Relaxed point defects in BiInTe3 (P21/m)

Each is one defect in a periodic cell, named by the atoms that it adds and removes. Nearby atoms may have rearranged, and its site needn't be the most stable one. Unless it was free, the lattice is the bulk crystal's, which may come from another functional.

One interstitial H atom (Bi10HIn10Te30, charge +1), loosely relaxed in r2SCAN+rVV10:
51
Lattice="-8.1333 8.5592 -0.211 -0.2122 4.2796 11.2129 8.1333 12.8389 0.211" pbc="T T T"
Te -2.199 5.364 0.161
Te -2.138 9.619 0.158
Te -2.127 13.891 0.15
Te 6.005 9.611 0.35
Te 5.981 13.907 0.363
In -3.621 11.76 1.288
In -3.609 16.032 1.275
In -3.625 7.521 1.351
In 4.528 11.746 1.487
In 4.505 16.034 1.514
Te -0.202 3.283 3.62
Te -0.098 11.796 3.57
Te -0.186 16.075 3.635
Te -0.211 20.338 3.599
Te -0.131 7.5 3.651
Te -4.18 11.79 3.945
Te -4.186 16.079 3.933
Te -4.193 7.555 4.003
Te 3.948 11.831 4.142
Te 3.916 16.141 4.162
Bi -6.627 9.662 4.649
Bi 1.667 5.346 4.949
Bi 1.68 9.66 4.92
Bi 1.656 13.965 4.899
Bi 1.563 18.233 4.933
Bi -1.672 7.473 6.228
Bi -1.663 11.778 6.156
Bi -1.835 15.999 6.233
Bi -1.879 20.308 6.227
Bi 6.28 16.08 6.443
Te -4.324 9.61 7.142
Te -4.168 13.659 7.075
H -4.518 7.872 7.26
Te 3.962 9.542 7.255
Te 3.963 13.923 7.253
Te 3.915 18.279 7.293
Te -0.027 13.87 7.515
Te -0.106 18.152 7.527
Te -0.117 22.482 7.487
Te -0.036 5.352 7.56
Te -0.018 9.64 7.55
In -4.746 13.925 9.716
In -4.877 9.679 9.844
In 3.409 9.644 9.912
In 3.398 13.921 9.909
In 3.352 18.199 9.946
Te -6.22 16.076 10.834
Te -6.273 11.851 10.948
Te 1.919 11.78 11.042
Te 1.902 16.042 11.068
Te 1.851 20.315 11.124

One interstitial H atom (Bi10HIn10Te30, charge -1), loosely relaxed in r2SCAN+rVV10:
51
Lattice="-8.1333 8.5592 -0.211 -0.2122 4.2796 11.2129 8.1333 12.8389 0.211" pbc="T T T"
Te -2.136 5.309 0.148
Te -2.102 13.885 0.149
Te -2.106 9.617 0.159
Te 6.007 9.599 0.3
Te 5.956 13.945 0.356
In -3.589 7.464 1.28
In -3.599 11.754 1.312
In -3.58 16.04 1.276
In 4.537 11.746 1.445
In 4.451 16.052 1.536
Te -0.158 16.049 3.533
Te -0.204 3.227 3.647
Te -0.194 7.525 3.621
Te -0.155 11.772 3.561
Te -0.175 20.315 3.56
Te -4.193 7.542 3.917
Te -4.215 11.817 3.943
Te -4.225 16.073 3.894
Te 3.954 11.796 4.092
Te 3.98 16.081 4.199
Bi -6.652 9.679 4.668
Bi 1.625 13.945 4.834
Bi 1.66 18.169 4.832
Bi 1.458 5.326 4.931
Bi 1.609 9.659 4.886
Bi -1.843 11.782 6.197
Bi -1.84 15.999 6.162
Bi -1.773 20.261 6.209
Bi -1.822 7.521 6.26
Te -4.151 9.64 7.027
Te -4.149 13.867 7.03
Te 3.991 9.561 7.235
Te 3.966 13.776 7.22
Te 3.941 18.228 7.24
Bi 6.223 16.031 7.309
Te -0.041 9.687 7.505
Te -0.03 13.915 7.468
Te -0.042 18.09 7.462
Te 0.049 22.251 7.597
Te 0.036 5.54 7.65
H 5.947 16.029 9.156
In -4.714 9.632 9.678
In -4.689 13.929 9.685
In 3.448 9.621 9.894
In 3.397 13.884 9.862
In 3.371 18.227 9.892
Te -6.188 11.79 10.814
Te -6.176 16.055 10.838
Te 1.943 11.748 11.036
Te 1.928 16.04 10.99
Te 1.893 20.359 11.045

One interstitial Cl atom (Bi10ClIn10Te30, charge -1), relaxed in r2SCAN+rVV10:
51
Lattice="-8.1333 8.5592 -0.211 -0.2122 4.2796 11.2129 8.1333 12.8389 0.211" pbc="T T T"
Te -2.233 5.259 0.205
Te -2.118 9.627 0.176
Te -2.104 13.929 0.204
Te 5.959 9.699 0.412
Te 5.756 13.937 0.41
In -3.621 7.468 1.273
In -3.596 11.777 1.313
In -3.6 16.087 1.328
In 4.207 11.8 1.462
In 4.117 16.001 1.489
Cl 1.98 13.931 1.986
Te -0.144 3.212 3.656
Te -0.113 7.427 3.653
Te -0.19 11.634 3.735
Te -0.147 20.38 3.674
Te -0.209 16.158 3.779
Te -4.174 7.565 3.929
Te -4.14 11.807 3.966
Te -4.139 16.002 3.993
Te 3.969 11.627 4.171
Te 3.953 16.228 4.2
Bi -6.485 9.661 4.729
Bi 1.706 13.906 4.717
Bi 1.678 5.323 4.968
Bi 1.66 9.554 4.991
Bi 1.636 18.256 5.019
Bi -1.768 7.442 6.278
Bi -1.782 20.311 6.304
Bi -1.682 11.731 6.363
Bi -1.704 16.023 6.402
Bi 6.385 16.023 6.512
Te -4.073 9.577 6.974
Te -4.085 13.849 7.07
Te 4.062 13.848 7.153
Te 4.022 9.595 7.301
Te 4.03 18.154 7.258
Te 0.116 13.883 7.535
Te -0.011 5.326 7.611
Te 0.005 9.538 7.643
Te -0.01 22.461 7.595
Te -0.006 18.216 7.676
In -4.67 9.728 9.604
In -4.7 13.966 9.7
In 3.519 13.862 9.807
In 3.449 9.662 9.946
In 3.239 18.237 9.855
Te -6.199 11.828 10.793
Te 1.848 15.916 10.76
Te -6.191 16.089 10.85
Te 1.784 20.518 10.758
Te 1.967 11.805 11.043

One interstitial Cl atom (Bi10ClIn10Te30, charge +1), relaxed in r2SCAN+rVV10:
51
Lattice="-8.1333 8.5592 -0.211 -0.2122 4.2796 11.2129 8.1333 12.8389 0.211" pbc="T T T"
Te 2.182 15.842 0.096
Te -2.218 13.61 0.183
Te -2.269 17.868 0.163
Te 6.029 13.618 0.442
In -3.214 7.215 0.972
In -3.659 11.324 1.144
In -3.857 15.652 1.346
In 4.485 11.467 1.56
In 4.713 15.848 1.571
Cl -5.191 13.33 2.387
Te -0.22 7.863 3.496
Te -0.308 12.127 3.498
Te -4.007 6.785 3.621
Te -3.826 9.98 3.587
Te -0.307 16.427 3.678
Te -0.222 3.389 3.776
Te -0.167 20.654 3.849
Te 3.856 8.034 4.104
Te 3.892 12.264 4.112
Te 4.01 16.616 4.134
Bi 1.448 5.745 4.813
Bi 1.504 10.011 4.848
Bi 1.353 14.198 4.919
Bi -6.708 9.927 5.064
Bi 1.281 18.424 5.254
Bi -1.916 7.649 6.113
Bi -1.992 11.795 6.056
Bi -2.139 16.191 6.223
Bi -2.093 20.545 6.363
Bi 6.212 16.258 6.584
Te -4.318 13.824 6.69
Te -4.29 9.609 7.11
Te 3.747 14.077 7.239
Te 3.771 9.744 7.25
Te -0.191 9.765 7.407
Te -0.296 13.926 7.412
Te 3.831 18.312 7.402
Te -0.131 5.653 7.479
Te -0.377 18.282 7.7
Te -0.316 22.637 7.793
In -4.623 13.57 9.401
In -4.731 9.299 9.769
In 3.327 9.396 9.925
In 3.309 13.716 9.919
In 3.379 17.993 10.067
Te -6.158 15.632 10.595
Te -6.017 11.581 10.851
Te -2.158 13.637 10.91
Te 1.801 11.556 10.978
Te -2.139 9.217 11.126
Te 1.864 15.849 11.129

One interstitial Cl atom (Bi10ClIn10Te30, atomic moments summing to 0.6 μB), loosely relaxed in r2SCAN+rVV10:
51
Lattice="-8.1333 8.5592 -0.211 -0.2122 4.2796 11.2129 8.1333 12.8389 0.211" pbc="T T T"
Te -2.146 13.811 0.118
Te -1.918 18.127 0.144
Te -2.209 9.655 0.172
Te -2.137 5.414 0.268
Te 6.156 13.955 0.426
In -3.541 16.031 1.183
In -3.654 7.552 1.37
In -3.693 11.769 1.361
In 4.732 11.721 1.464
In 4.652 16.047 1.66
Te -0.159 15.958 3.407
Te -0.209 20.365 3.497
Te -0.23 11.822 3.574
Te -0.274 7.506 3.652
Te -4.343 16.083 3.77
Te -0.243 3.163 3.913
Te -4.249 7.532 4.025
Te -4.34 11.735 3.999
Te 3.848 11.78 4.034
Te 3.954 16.143 4.287
Bi 1.504 18.135 4.686
Bi -6.541 9.436 4.897
Bi 1.495 9.694 4.88
Bi 1.551 13.936 4.856
Bi 1.474 5.399 5.014
Bi -2.061 15.664 5.902
Bi -2.005 20.031 6.024
Bi -1.891 11.907 6.238
Bi -1.893 7.707 6.309
Bi 6.262 16.325 6.68
Te -4.271 13.854 7.129
Te 3.876 9.402 7.184
Te -4.206 9.802 7.185
Te 4.234 13.847 7.158
Te -0.062 17.912 7.293
Te 3.924 18.356 7.269
Te -0.068 9.82 7.525
Te -0.013 13.966 7.498
Te -0.093 5.728 7.635
Te 0.406 20.723 7.721
Cl 0.117 23.669 7.924
In -4.761 9.663 9.846
In -4.871 13.938 9.786
In 3.687 13.904 9.817
In 3.393 9.59 9.857
In 3.578 18.264 9.962
Te 2.037 11.857 10.895
Te -6.275 11.785 10.99
Te 2.164 16.013 10.955
Te 1.84 7.566 11.121
Te 2.046 20.288 11.248

One interstitial Mg atom (Bi10In10MgTe30, charge +2), relaxed in r2SCAN+rVV10:
51
Lattice="-8.1333 8.5592 -0.211 -0.2122 4.2796 11.2129 8.1333 12.8389 0.211" pbc="T T T"
Te -2.247 5.41 0.117
Te -2.205 9.643 0.146
Te -2.135 13.918 0.19
Te 5.975 9.625 0.345
Te 5.889 13.974 0.457
In -3.726 7.54 1.288
In -3.664 11.791 1.277
In -3.646 16.046 1.293
In 4.402 11.693 1.413
In 4.31 16.208 1.437
Mg 5.976 13.972 3.491
Te -0.118 3.098 3.743
Te -0.092 7.49 3.696
Te -0.121 11.791 3.66
Te -0.099 16.134 3.772
Te -0.11 20.339 3.789
Te -4.147 7.482 3.979
Te -4.155 11.782 3.959
Te -4.123 16.134 3.986
Te 4.073 11.896 4.117
Te 4.045 16.074 4.155
Bi -6.365 9.604 4.852
Bi 1.863 5.442 5.028
Bi 1.574 9.627 4.986
Bi 1.617 13.932 4.981
Bi 1.691 18.205 5.182
Bi -1.735 7.443 6.291
Bi -1.75 11.743 6.286
Bi -1.774 16.044 6.364
Bi -1.755 20.292 6.465
Bi 6.503 16.047 6.662
Te -4.07 9.571 7.087
Te -4.081 13.867 7.078
Te 4.048 13.882 7.243
Te 4.014 9.613 7.268
Te 4.064 18.129 7.379
Te 0.077 5.393 7.628
Te 0 9.601 7.587
Te -0.003 13.871 7.604
Te 0.002 18.161 7.733
Te 0.02 22.45 7.724
In -4.867 9.74 9.673
In -4.816 13.981 9.709
In 3.425 9.682 9.918
In 3.381 13.915 9.873
In 3.165 18.254 9.94
Te -6.329 11.862 10.842
Te 1.877 7.58 11.041
Te 1.905 11.804 11.048
Te 1.813 16.024 11.025
Te 1.738 20.438 11.034

One interstitial Mg atom (Bi10In10MgTe30), relaxed in r2SCAN+rVV10:
51
Lattice="-8.1333 8.5592 -0.211 -0.2122 4.2796 11.2129 8.1333 12.8389 0.211" pbc="T T T"
Te -2.279 5.375 0.029
Te -2.192 9.609 0.133
Te -2.197 13.956 0.13
Te 5.734 9.614 0.163
Te 6.134 13.913 0.569
In 4.384 11.84 1.231
In 4.382 16.008 1.221
In -3.695 7.487 1.286
In -3.615 11.788 1.267
In -3.716 16.064 1.286
Mg 6.142 13.884 3.484
Te 0.076 3.121 3.613
Te -0.074 7.499 3.746
Te -0.075 11.752 3.709
Te 0.08 20.292 3.712
Te -0.03 16.089 3.835
Te -4.052 11.762 3.947
Te -4.025 7.389 3.99
Te 4.061 11.756 3.969
Te 4.048 15.986 3.962
Te -4.085 16.087 3.987
Bi -6.247 9.579 4.812
Bi 1.749 5.395 5.047
Bi 1.711 13.876 4.987
Bi 1.708 9.599 5.054
Bi 1.879 18.154 5.259
Bi -1.831 20.895 6.065
Bi -1.728 11.698 6.281
Bi 6.424 15.627 6.283
Bi -1.766 15.984 6.346
Bi -1.668 7.389 6.357
Te -4.029 9.549 7.102
Te -4.068 13.812 7.065
Te 4.074 9.691 7.254
Te 3.874 13.994 7.362
Te 4.15 18.059 7.544
Te 0.101 5.323 7.555
Te 0.034 9.592 7.613
Te 0.016 13.836 7.599
Te -0.132 18.283 7.607
Te 0.156 22.489 7.677
In 2.096 18.197 9.332
In -4.946 9.73 9.642
In -4.807 13.961 9.681
In 3.332 9.679 9.852
In 2.941 13.906 9.919
Te -6.317 11.875 10.875
Te 1.688 20.456 11.038
Te 1.898 7.541 11.056
Te 1.74 11.673 11.153
Te 1.614 16.102 11.186

One interstitial Mg atom (Bi10In10MgTe30, charge +1, atomic moments summing to 0.6 μB), relaxed in r2SCAN+rVV10:
51
Lattice="-8.1333 8.5592 -0.211 -0.2122 4.2796 11.2129 8.1333 12.8389 0.211" pbc="T T T"
Te -2.172 5.384 0.107
Te -2.144 9.647 0.123
Te -2.113 13.925 0.2
Te 5.991 9.643 0.388
Te 5.956 13.975 0.377
In -3.641 7.525 1.259
In -3.617 11.771 1.296
In -3.608 16.052 1.338
In 4.385 16.142 1.406
In 4.501 11.784 1.47
Te 0.069 3.063 3.434
Te -0.133 7.523 3.632
Te -0.1 11.806 3.645
Te -0.151 16.099 3.718
Te -0.158 20.379 3.774
Te -4.166 7.463 3.925
Te -4.105 11.808 3.972
Te -4.182 16.104 3.997
Mg 6.007 14.144 4.129
Te 3.995 16.154 4.099
Te 4.082 11.948 4.161
Bi -6.355 9.639 4.748
Bi 1.646 5.346 4.902
Bi 1.573 9.616 4.976
Bi 1.594 13.954 4.95
Bi 1.62 18.203 5.11
Bi -1.765 7.391 6.247
Bi -1.774 11.716 6.28
Bi -1.851 15.971 6.319
Bi -1.704 20.237 6.5
Te -4.127 13.79 7.035
Bi 6.297 15.792 6.996
Te -4.054 9.536 7.053
Te 4.008 9.575 7.28
Te 3.995 13.735 7.333
Te 4.006 18.098 7.265
Te 0.068 5.337 7.515
Te -0.011 9.555 7.556
Te 0.005 13.86 7.577
Te -0.003 18.046 7.689
Te 0.123 22.32 7.709
In -4.781 9.715 9.657
In -4.752 13.974 9.677
In 3.442 9.673 9.932
In 3.33 18.237 9.895
In 3.363 13.93 9.974
Te -6.248 11.838 10.818
Te -6.202 16.105 10.838
Te 1.831 20.399 10.962
Te 1.921 11.777 11.108
Te 1.887 16.094 11.081

One interstitial N atom (Bi10In10NTe30, charge -3), loosely relaxed in r2SCAN+rVV10:
51
Lattice="-8.1333 8.5592 -0.211 -0.2122 4.2796 11.2129 8.1333 12.8389 0.211" pbc="T T T"
Te -2.123 9.594 0.165
Te -2.077 13.961 0.229
Te 5.682 13.951 0.168
Te -2.445 5.151 0.269
Te 5.845 9.879 0.483
In -3.662 7.444 1.276
In -3.529 11.771 1.333
In -3.555 16.183 1.316
In 3.857 12.19 1.541
In 3.824 15.653 1.575
N 2.599 13.899 2.034
Te -0.038 11.574 3.6
Te -0.078 16.152 3.602
Te -0.105 7.394 3.719
Te -0.133 20.457 3.748
Te -0.153 3.184 3.771
Te -4.163 7.656 3.945
Te -4.099 11.793 3.975
Te -4.125 15.885 3.962
Bi 2.043 13.889 4.091
Te 4.16 11.353 4.188
Te 4.138 16.432 4.22
Bi -6.465 9.669 4.859
Bi 1.662 5.293 5.041
Bi 1.768 9.534 5
Bi 1.719 18.247 4.968
Bi -1.578 15.937 6.248
Bi -1.784 7.481 6.324
Bi -1.565 11.751 6.251
Bi -1.83 20.306 6.335
Bi 6.304 16.011 6.61
Te -4.073 9.641 7.102
Te -4.066 13.822 7.068
Te 4.007 13.848 7.174
Te 3.97 18.226 7.283
Te 4.077 9.493 7.364
Te 0.081 13.842 7.532
Te 0.022 9.584 7.632
Te -0.001 18.138 7.58
Te -0.039 5.374 7.666
Te -0.045 22.45 7.667
In -4.866 9.641 9.696
In -4.707 13.953 9.69
In 3.501 13.98 9.845
In 3.014 18.267 9.836
In 3.463 9.686 9.985
Te 1.644 15.931 10.691
Te -6.27 11.877 10.826
Te 1.512 20.482 10.806
Te -6.15 16.092 10.895
Te 1.984 11.839 11.043

One interstitial N atom (Bi10In10NTe30, charge -1), loosely relaxed in r2SCAN+rVV10:
51
Lattice="-8.1333 8.5592 -0.211 -0.2122 4.2796 11.2129 8.1333 12.8389 0.211" pbc="T T T"
Te -5.975 11.722 -0.156
Te -1.895 5.324 0.249
Te -2.243 13.996 0.244
Te 5.824 9.592 0.329
Te -2.009 9.723 0.286
Te 6.044 13.851 0.338
In -3.332 7.475 1.421
In 4.429 11.79 1.423
In -3.536 11.818 1.48
In 4.361 7.534 1.627
In 4.708 16.023 1.578
Te -0.284 20.066 3.33
Te -0.276 3.434 3.525
Bi -6.442 9.614 3.506
Te -0.14 7.53 3.808
Te -0.209 16.085 3.84
Te -0.265 11.771 3.878
Te -4.119 7.512 4.016
Te 3.763 11.87 4.039
Te -4.198 11.801 4.115
Te -4.2 16.11 4.092
Te 3.869 16.072 4.158
Bi 1.527 18.33 5.029
Bi 1.548 5.305 5.063
Bi 1.603 9.638 5.14
Bi 1.515 13.942 5.12
Bi -1.935 20.376 5.911
Bi 6.247 15.745 6.31
N -0.965 22.288 6.34
Bi -1.778 7.341 6.446
Bi -1.795 11.768 6.529
Bi -1.818 16.137 6.467
Te 1.066 22.289 6.578
Te -3.976 9.562 7.145
Te -4.13 13.915 7.183
Te 3.96 18.12 7.245
Te 3.879 13.814 7.296
Te 3.908 9.613 7.414
Te -0.104 18.415 7.597
Te -0.044 5.122 7.651
Te -0.025 9.553 7.761
Te -0.046 14.002 7.775
In -4.465 9.661 9.807
In -4.631 13.959 9.842
In 3.19 13.902 9.916
In 3.416 18.252 9.876
In 3.237 9.647 10.033
Te -5.978 11.754 10.984
Te 1.826 16.157 10.985
Te 2.09 20.408 11.123
Te 1.753 11.798 11.181

One interstitial N atom (Bi10In10NTe30, charge +1), loosely relaxed in r2SCAN+rVV10:
51
Lattice="-8.1333 8.5592 -0.211 -0.2122 4.2796 11.2129 8.1333 12.8389 0.211" pbc="T T T"
Te -2.028 5.191 0.199
Te -1.997 9.586 0.272
Te -2.087 13.912 0.271
Te 6.008 13.762 0.39
Te 5.956 9.557 0.509
In -3.378 7.368 1.381
In -3.472 11.744 1.413
In -3.653 15.98 1.437
In 4.457 11.71 1.607
In 4.592 15.908 1.558
Bi -6.363 9.456 3.02
Te -0.308 20.128 3.438
Te -0.264 3.457 3.531
Te -0.193 7.574 3.816
Te -0.223 11.786 3.83
Te -0.251 16.012 3.814
Te -4.218 7.534 3.977
Te -4.215 11.785 4.034
Te -4.232 16.118 4.094
Te 3.831 16.074 4.164
Te 3.886 11.839 4.262
Bi 1.587 5.417 5.002
Bi 1.496 18.213 4.973
Bi 1.516 13.918 5.119
Bi 1.606 9.68 5.159
Te -7.028 10.391 5.723
Bi -1.717 20.627 6.153
Bi -1.793 7.406 6.425
Bi -1.891 11.771 6.417
Bi 6.076 15.93 6.418
Bi -1.889 16.143 6.448
N -0.66 22.588 6.556
Te -4.349 9.495 7.168
Te -4.183 13.941 7.162
Te 3.916 18.124 7.272
Te 3.989 9.756 7.387
Te 3.965 13.878 7.408
Te -0.113 5.21 7.609
Te -0.049 18.405 7.591
Te -0.136 9.59 7.749
Te -0.121 13.901 7.719
In -4.709 9.539 9.85
In -4.618 13.877 9.842
In 3.384 18.106 9.942
In 3.427 9.599 10.027
In 3.385 13.852 10.068
Te -6.077 11.737 11.002
Te -6.117 15.995 10.985
Te 1.877 16.013 11.125
Te 1.898 11.71 11.184
Te 1.951 20.233 11.166

One interstitial N atom (Bi10In10NTe30, atomic moments summing to 0.6 μB), loosely relaxed in r2SCAN+rVV10:
51
Lattice="-8.1333 8.5592 -0.211 -0.2122 4.2796 11.2129 8.1333 12.8389 0.211" pbc="T T T"
Te -2.124 13.932 0.227
Te -1.989 5.272 0.275
Te -1.989 9.594 0.309
Te 5.913 9.562 0.423
Te 6.017 13.806 0.361
In -3.448 11.764 1.443
In -3.677 16.004 1.42
In -3.429 7.416 1.451
In 4.473 11.736 1.536
In 4.597 15.957 1.538
Bi -6.481 9.646 3.363
Te -0.331 3.46 3.484
Te -0.337 20.153 3.473
Te -0.151 7.478 3.774
Te -0.226 11.742 3.773
Te -0.267 16.043 3.794
Te -4.216 7.545 4.046
Te -4.19 11.781 4.065
Te -4.225 16.026 4.083
Te 3.8 16.065 4.13
Te 3.837 11.83 4.172
Bi 1.554 5.275 5.031
Bi 1.484 18.263 4.982
Bi 1.609 9.612 5.069
Bi 1.501 13.919 5.064
Bi -1.886 20.576 6.124
Te -7.03 9.994 6.262
Bi 6.151 15.912 6.331
Bi -1.768 7.367 6.396
Bi -1.799 11.789 6.421
Bi -1.863 16.169 6.44
N -0.877 22.526 6.553
Te -3.999 9.552 7.173
Te -4.142 13.932 7.176
Te 3.927 18.166 7.247
Te 3.872 13.933 7.335
Te 3.938 9.718 7.367
Te -0.097 5.137 7.641
Te -0.074 18.447 7.594
Te -0.033 9.565 7.689
Te -0.072 13.972 7.708
In -4.551 9.609 9.828
In -4.589 13.882 9.853
In 3.399 18.149 9.901
In 3.369 9.59 10.012
In 3.309 13.855 9.994
Te -6.048 11.728 10.977
Te -6.109 15.977 11.029
Te 1.874 16.059 11.082
Te 2.006 20.325 11.072
Te 1.86 11.718 11.173

One interstitial Be atom (BeBi10In10Te30, charge +2), loosely relaxed in r2SCAN+rVV10:
51
Lattice="-8.1333 8.5592 -0.211 -0.2122 4.2796 11.2129 8.1333 12.8389 0.211" pbc="T T T"
Te -1.979 18.074 0.022
Te -2.089 13.855 0.137
Te -2.159 5.356 0.217
Te -2.148 9.564 0.217
Te 6.052 13.986 0.228
In -3.622 11.75 1.257
In -3.523 16.018 1.305
In -3.679 7.463 1.36
In 4.537 16.025 1.557
In 5.957 11.747 1.925
Be 1.918 11.776 2.021
Te -0.103 11.805 3.334
Te 3.709 11.825 3.506
Te -0.025 20.325 3.551
Te -0.203 3.3 3.711
Te -0.256 7.556 3.746
Te -0.108 16.087 3.651
Te -4.222 11.892 3.924
Te -4.223 16.168 3.929
Te -4.214 7.534 4.037
Te 3.973 16.022 4.238
Bi -6.459 9.782 4.739
Bi 1.54 5.429 4.991
Bi 1.519 9.669 4.972
Bi 1.548 13.966 4.951
Bi 1.771 18.14 5.053
Bi -1.881 16.115 6.207
Bi -1.872 20.388 6.199
Bi -2.021 11.833 6.338
Bi -1.84 7.511 6.379
Bi 6.26 16.074 6.574
Te -4.201 9.7 7.102
Te -4.168 13.932 7.076
Te 3.922 9.676 7.175
Te 3.939 13.9 7.341
Te 3.908 18.169 7.439
Te -0.096 13.94 7.481
Te -0.169 18.315 7.503
Te -0.083 22.425 7.509
Te -0.046 5.385 7.629
Te -0.106 9.732 7.551
In -4.722 13.885 9.748
In -4.763 9.634 9.782
In 3.461 9.666 9.867
In 3.428 13.977 10.047
In 3.284 18.09 10.114
Te -6.184 16.084 10.779
Te -6.255 11.787 10.885
Te 1.562 15.984 10.864
Te 1.997 11.763 11.094
Te 1.905 20.339 11.157

One interstitial Be atom (BeBi10In10Te30), loosely relaxed in r2SCAN+rVV10:
51
Lattice="-8.1333 8.5592 -0.211 -0.2122 4.2796 11.2129 8.1333 12.8389 0.211" pbc="T T T"
Te -1.935 5.219 0.102
Te -2.117 14.078 0.074
Te -1.969 9.673 0.168
Te 5.872 9.671 0.433
Te 5.967 13.868 0.441
In -3.293 7.41 1.263
In -3.402 11.865 1.266
In -3.715 16.071 1.345
In 4.4 11.802 1.583
In 4.564 16.08 1.567
Bi -5.843 9.617 3.221
Te -0.352 3.114 3.69
Te -0.215 7.444 3.72
Te -0.221 11.731 3.722
Te -0.261 16.076 3.677
Te -0.379 20.389 3.655
Te -4.104 7.327 3.873
Te -4.143 11.958 3.891
Te -4.302 15.972 3.994
Te 3.811 11.788 4.234
Te 3.815 16.086 4.187
Bi 1.411 5.266 5.029
Bi 1.557 9.602 5.013
Bi 1.499 13.915 5.003
Bi 1.429 18.24 4.955
Be 0.31 22.464 4.959
Bi -1.938 15.996 6.299
Bi -1.935 20.303 6.333
Bi -1.946 7.495 6.357
Bi -1.919 11.698 6.351
Bi 6.131 16.037 6.561
Te -4.292 9.578 6.933
Te -4.246 13.856 7.105
Te 3.914 9.564 7.302
Te 3.868 13.863 7.338
Te 3.849 18.172 7.292
Te -0.022 22.465 7.339
Te -0.168 5.305 7.637
Te -0.113 9.598 7.626
Te -0.147 13.899 7.625
Te -0.141 18.163 7.571
In -4.532 9.631 9.638
In -4.646 13.929 9.793
In 3.33 9.693 9.946
In 3.273 13.974 9.988
In 3.388 18.243 9.97
Te -5.973 11.718 10.93
Te -6.105 16.069 10.959
Te 1.815 11.8 11.099
Te 1.822 16.144 11.092
Te 1.997 20.435 11.069

One interstitial Be atom (BeBi10In10Te30, charge +1, atomic moments summing to 0.6 μB), relaxed in r2SCAN+rVV10:
51
Lattice="-8.1333 8.5592 -0.211 -0.2122 4.2796 11.2129 8.1333 12.8389 0.211" pbc="T T T"
Te -1.968 5.217 0.139
Te -2.094 14.064 0.118
Te -1.965 9.645 0.175
Te 5.931 13.866 0.434
Te 5.87 9.653 0.474
In -3.309 7.401 1.29
In -3.374 11.854 1.274
In -3.728 16.052 1.366
In 4.372 11.793 1.576
In 4.526 16.059 1.577
Bi -5.92 9.638 2.923
Te -0.388 20.369 3.63
Te -0.373 3.132 3.665
Te -0.226 7.417 3.736
Te -0.219 11.745 3.73
Te -0.247 16.087 3.703
Te -4.177 7.471 3.896
Te -4.207 11.847 3.894
Te -4.29 15.916 4.022
Te 3.808 11.781 4.237
Te 3.83 16.15 4.214
Be 0.135 22.456 4.836
Bi 1.44 5.269 5.048
Bi 1.562 9.592 5.003
Bi 1.517 13.922 5.01
Bi 1.455 18.247 4.981
Bi -1.905 16.006 6.327
Bi -1.956 20.292 6.335
Bi -1.896 7.523 6.394
Bi -1.88 11.708 6.371
Bi 6.139 16.086 6.588
Te -4.248 9.597 6.995
Te -4.217 13.855 7.093
Te 0.043 22.47 7.212
Te 3.928 9.573 7.301
Te 3.871 18.202 7.281
Te 3.921 13.894 7.352
Te -0.073 9.62 7.639
Te -0.119 13.89 7.634
Te -0.125 18.187 7.592
Te -0.143 5.337 7.667
In -4.562 9.611 9.684
In -4.625 13.906 9.779
In 3.378 9.695 9.954
In 3.294 13.948 10
In 3.35 18.226 9.956
Te -6.003 11.731 10.935
Te -6.083 16.055 10.928
Te 1.824 11.776 11.095
Te 1.809 16.113 11.078
Te 1.962 20.413 11.083

One interstitial C atom (Bi10CIn10Te30, charge +2), loosely relaxed in r2SCAN+rVV10:
51
Lattice="-8.1333 8.5592 -0.211 -0.2122 4.2796 11.2129 8.1333 12.8389 0.211" pbc="T T T"
Te -2.152 9.56 0.016
Te -2.217 13.872 0.019
Te -2.097 5.269 0.072
Te 5.903 13.752 0.4
Te 5.825 9.583 0.474
In -3.704 11.689 1.079
In -3.617 7.421 1.158
In -3.766 15.905 1.227
In 4.508 15.995 1.428
In 4.255 11.696 1.479
Te -0.204 7.461 3.511
Te -0.136 3.192 3.58
Te 0.262 12.07 3.571
Te -0.255 20.377 3.684
Te -4.22 7.543 3.812
Te -4.134 11.814 3.766
Te -0.208 16.083 3.753
Te -4.169 16.142 3.91
Te 4.123 16.263 4.114
Te 3.83 12.057 4.237
C 1.947 12.931 4.376
Bi -6.43 9.674 4.635
Bi 1.639 5.356 4.81
Bi 1.594 9.47 4.807
Bi 1.609 18.307 4.893
Bi 1.84 14.797 5.692
Bi -1.831 7.412 6.14
Bi -1.818 11.732 6.209
Bi -1.851 16.03 6.355
Bi 6.453 16.027 6.46
Bi -1.552 20.316 6.463
Te -4.047 9.612 6.947
Te -4.146 13.753 6.872
Te 3.978 9.679 7.117
Te 4.009 18.101 7.233
Te -0.009 9.52 7.404
Te 4.193 13.81 7.442
Te 0.029 5.37 7.463
Te 0.046 18.108 7.633
Te 0.149 22.514 7.598
Te -0.208 13.791 7.746
In -4.736 13.827 9.539
In -4.674 9.59 9.616
In 3.324 9.62 9.753
In 3.366 18.154 9.877
In 3.244 13.861 9.988
Te -6.211 11.712 10.708
Te 1.871 7.419 10.816
Te 1.773 11.671 10.997
Te 1.738 16.059 10.988
Te 1.923 20.338 10.975
